Relaxed structures: Nb(110) on C-ended Ti3AlC(001) (antiperovskite structure)

The metal film is strained to fit the substrate, and the learned potential PET-MAD placed it. DFT then relaxed the substrate's upper half and the film's two nearest planes, with the rest of the film rigid.

The substrate's slab alone (8 Al, 8 C and 24 Ti atoms), relaxed in r2SCAN+rVV10:
40
Lattice="8.3208 0 0 0 8.3208 0 0 0 26.6488" pbc="T T F"
Ti 2.08 2.08 5.5
Ti 6.24 2.08 5.5
Ti 2.08 6.24 5.5
Ti 6.24 6.24 5.5
Al 0 0 5.611
Al 4.16 0 5.611
Al 0 4.16 5.611
Al 4.16 4.16 5.611
Ti 2.08 0 7.549
Ti 6.24 0 7.549
Ti 0 2.08 7.549
C 2.08 2.08 7.549
Ti 4.16 2.08 7.549
C 6.24 2.08 7.549
Ti 2.08 4.16 7.549
Ti 6.24 4.16 7.549
Ti 0 6.24 7.549
C 2.08 6.24 7.549
Ti 4.16 6.24 7.549
C 6.24 6.24 7.549
Al -0.001 0 9.637
Al 4.16 0 9.637
Ti 2.08 2.08 9.614
Ti 6.24 2.08 9.614
Al -0.001 4.16 9.637
Al 4.16 4.16 9.637
Ti 2.08 6.24 9.614
Ti 6.24 6.24 9.614
Ti 2.079 0 11.551
Ti 6.24 0 11.551
Ti -0.001 2.08 11.553
Ti 4.16 2.08 11.553
Ti 2.079 4.16 11.551
Ti 6.24 4.16 11.551
Ti -0.001 6.24 11.553
Ti 4.16 6.24 11.553
C 2.079 2.08 11.859
C 6.24 2.08 11.859
C 2.079 6.24 11.859
C 6.24 6.24 11.859

The strained film alone (36 Nb atoms), relaxed in r2SCAN+rVV10:
36
Lattice="8.3208 0 0 0 8.3208 0 0 0 26.6488" pbc="T T F"
Nb 1.568 0.46 14.184
Nb 4.341 1.385 14.184
Nb 7.115 2.309 14.184
Nb 1.568 3.234 14.184
Nb 4.341 4.159 14.184
Nb 7.115 5.083 14.184
Nb 1.568 6.008 14.184
Nb 4.341 6.932 14.184
Nb 7.115 7.857 14.184
Nb 5.728 0.461 16.419
Nb 0.181 1.386 16.419
Nb 2.954 2.31 16.419
Nb 5.728 3.235 16.419
Nb 0.181 4.159 16.419
Nb 2.954 5.084 16.419
Nb 5.728 6.008 16.419
Nb 0.181 6.933 16.419
Nb 2.954 7.857 16.419
Nb 1.568 0.463 18.766
Nb 4.342 1.387 18.766
Nb 7.115 2.312 18.766
Nb 1.568 3.236 18.766
Nb 4.342 4.161 18.766
Nb 7.115 5.085 18.766
Nb 1.568 6.01 18.766
Nb 4.342 6.934 18.766
Nb 7.115 7.859 18.766
Nb 5.728 0.463 21.096
Nb 0.181 1.387 21.096
Nb 2.955 2.312 21.096
Nb 5.728 3.236 21.096
Nb 0.181 4.161 21.096
Nb 2.955 5.085 21.096
Nb 5.728 6.01 21.096
Nb 0.181 6.934 21.096
Nb 2.955 7.859 21.096
